Relaxed structures: R-3m KPrS2(10-14) on F-43m ZnTe(110)

3 cells of KPrS2(10-14) on 4 of ZnTe(110), with [20-2-1] along [1-10]; the film is strained by −1.8% and −3.6% in the plane and +1.5% along its normal. The learned potential PET-MAD placed the film on the substrate, for up to three pairs of terminations. DFT then relaxed up to 6 Å on each side of the interface, with the rest of the substrate held and the rest of the film rigid, and the same atoms of each slab alone.

The interface (18 K, 18 Pr, 36 S, 36 Te and 36 Zn atoms), relaxed in r2SCAN+rVV10:
144
Lattice="8.606 0 0 0 12.1707 0 0 0 50.4" pbc="T T F"
Te 2.148 4.4 7.131
Te 6.451 4.4 7.131
Te 2.148 10.485 7.131
Te 6.451 10.485 7.131
Zn 4.298 5.62 7.859
Zn 8.601 5.62 7.859
Zn 4.298 11.705 7.859
Zn 8.601 11.705 7.859
Zn 2.15 3.059 9.392
Zn 6.453 3.059 9.392
Zn 2.15 9.144 9.392
Zn 6.453 9.144 9.392
Te 4.3 1.528 9.496
Te 8.603 1.528 9.496
Te 4.3 7.613 9.496
Te 8.603 7.613 9.496
Te 2.152 4.547 11.6
Te 6.455 4.547 11.6
Zn 0.001 6.075 11.643
Zn 4.304 6.075 11.643
Te 2.152 10.633 11.6
Te 6.455 10.633 11.6
Zn 0.001 12.16 11.643
Zn 4.304 12.16 11.643
Te 0 1.521 13.766
Te 4.303 1.521 13.766
Zn 2.151 3.043 13.766
Zn 6.455 3.043 13.766
Te 0 7.607 13.766
Te 4.303 7.607 13.766
Zn 2.151 9.128 13.766
Zn 6.455 9.128 13.766
Zn 0 0 15.918
Zn 4.303 0 15.918
Te 2.151 4.564 15.918
Te 6.455 4.564 15.918
Zn 0 6.085 15.918
Zn 4.303 6.085 15.918
Te 2.151 10.649 15.918
Te 6.455 10.649 15.918
Te 0 1.521 18.069
Te 4.303 1.521 18.069
Zn 2.151 3.043 18.069
Zn 6.455 3.043 18.069
Te 0 7.607 18.069
Te 4.303 7.607 18.069
Zn 2.151 9.128 18.069
Zn 6.455 9.128 18.069
Te 2.141 4.615 20.182
Te 6.454 4.616 20.183
Zn 4.295 6.132 20.238
Te 2.124 10.62 20.219
Te 6.47 10.621 20.232
Zn 4.293 12.112 20.175
Zn 8.604 12.159 20.217
Zn 8.603 6.155 20.306
Zn 6.488 2.964 22.207
Te 4.283 1.532 22.256
Zn 2.105 3.039 22.262
Te 0.007 1.491 22.374
Te 4.277 7.767 22.356
Zn 6.569 9.132 22.414
Zn 2.009 9.21 22.449
Te 0.004 7.51 22.617
Zn 4.242 5.732 23.888
Zn 4.267 11.796 23.989
Te 6.359 4.397 24.378
Te 2.204 4.363 24.488
Te 2.06 10.679 24.619
Te 6.499 10.665 24.59
Zn 8.588 0.239 24.725
Zn 8.595 5.698 24.78
S 8.43 1.557 26.697
K 2.324 7.878 27.057
S 8.534 5.825 27.172
Pr 6.554 3.689 27.525
K 2.247 3.635 27.698
Pr 6.624 7.856 27.733
Pr 6.624 11.744 27.712
K 2.259 11.847 27.744
S 4.655 1.656 27.845
S 4.645 5.755 27.806
S 8.562 9.785 27.819
S 4.603 9.79 27.925
S 6.667 3.718 30.392
S 6.603 7.75 30.537
K 0.365 5.785 30.62
S 6.62 11.841 30.564
Pr 4.659 1.693 30.701
Pr 4.621 5.738 30.664
Pr 4.611 9.795 30.732
K 0.329 1.673 30.815
K 0.333 9.778 30.819
S 2.648 3.701 30.898
S 2.674 7.757 30.924
S 2.663 11.855 30.922
S 4.663 1.673 33.608
S 4.663 5.73 33.608
S 4.663 9.787 33.608
Pr 2.675 3.719 33.791
K 6.976 3.721 33.791
Pr 2.675 7.776 33.791
K 6.976 7.778 33.791
Pr 2.675 11.833 33.791
K 6.976 11.835 33.791
S 0.685 1.713 33.976
S 0.685 5.769 33.976
S 0.685 9.826 33.976
S 2.682 3.702 36.685
S 2.682 7.759 36.685
S 2.682 11.816 36.685
Pr 0.693 1.691 36.869
K 4.995 1.693 36.868
Pr 0.693 5.748 36.869
K 4.995 5.75 36.868
Pr 0.693 9.805 36.869
K 4.995 9.807 36.868
S 7.309 3.741 37.054
S 7.309 7.798 37.054
S 7.309 11.855 37.054
S 0.63 1.7 39.798
S 0.63 5.757 39.798
S 0.63 9.814 39.798
K 2.928 3.728 39.978
Pr 7.265 3.726 39.986
K 2.928 7.785 39.978
Pr 7.265 7.783 39.986
K 2.928 11.842 39.978
Pr 7.265 11.84 39.986
S 5.243 1.7 40.107
S 5.243 5.757 40.107
S 5.243 9.814 40.107
Pr 5.104 1.7 42.931
S 7.134 3.731 42.871
Pr 5.104 5.757 42.931
S 7.134 7.788 42.871
Pr 5.104 9.814 42.931
S 7.134 11.845 42.871
K 0.902 1.702 43.135
K 0.902 5.758 43.135
K 0.902 9.815 43.135
S 3.244 3.728 43.21
S 3.244 7.785 43.21
S 3.244 11.842 43.21

The strained slab of R-3m KPrS2(10-14) alone (18 K, 18 Pr and 36 S atoms), relaxed in r2SCAN+rVV10:
72
Lattice="8.606 0 0 0 12.1707 0 0 0 28.8" pbc="T T F"
S 8.55 1.69 6.568
K 2.31 3.719 6.576
S 8.55 5.747 6.568
K 2.309 7.776 6.584
S 8.549 9.804 6.567
K 2.309 11.833 6.581
S 4.683 1.69 6.902
Pr 6.7 3.719 6.914
S 4.683 5.747 6.902
Pr 6.7 7.776 6.914
S 4.683 9.804 6.902
Pr 6.7 11.833 6.914
S 6.567 3.718 9.681
S 6.567 7.775 9.681
S 6.567 11.832 9.681
K 0.304 1.691 9.789
Pr 4.552 1.69 9.773
K 0.304 5.747 9.791
Pr 4.552 5.746 9.774
K 0.304 9.805 9.789
Pr 4.553 9.803 9.774
S 2.604 3.718 9.958
S 2.604 7.775 9.958
S 2.604 11.832 9.958
S 4.569 1.676 12.676
S 4.569 5.733 12.676
S 4.569 9.79 12.676
Pr 2.581 3.722 12.86
K 6.882 3.724 12.859
Pr 2.581 7.779 12.86
K 6.882 7.781 12.859
Pr 2.581 11.835 12.86
K 6.882 11.838 12.859
S 0.591 1.715 13.045
S 0.591 5.772 13.045
S 0.591 9.829 13.045
S 2.587 3.704 15.753
S 2.587 7.761 15.753
S 2.587 11.818 15.753
Pr 0.599 1.693 15.937
K 4.9 1.695 15.936
Pr 0.599 5.75 15.937
K 4.9 5.752 15.936
Pr 0.599 9.807 15.937
K 4.9 9.809 15.936
S 7.215 3.743 16.122
S 7.215 7.8 16.122
S 7.215 11.857 16.122
S 0.536 1.703 18.866
S 0.536 5.76 18.866
S 0.536 9.817 18.866
K 2.833 3.731 19.046
K 2.833 7.788 19.046
K 2.833 11.845 19.046
Pr 7.171 3.729 19.055
Pr 7.171 7.786 19.055
Pr 7.171 11.843 19.055
S 5.149 1.703 19.175
S 5.149 5.76 19.175
S 5.149 9.816 19.175
S 7.04 3.733 21.94
S 7.04 7.79 21.94
S 7.04 11.847 21.94
Pr 5.01 1.702 21.999
Pr 5.01 5.759 21.999
Pr 5.01 9.816 21.999
K 0.808 1.704 22.204
K 0.808 5.761 22.204
K 0.808 9.818 22.204
S 3.149 3.73 22.279
S 3.149 7.787 22.279
S 3.149 11.844 22.279
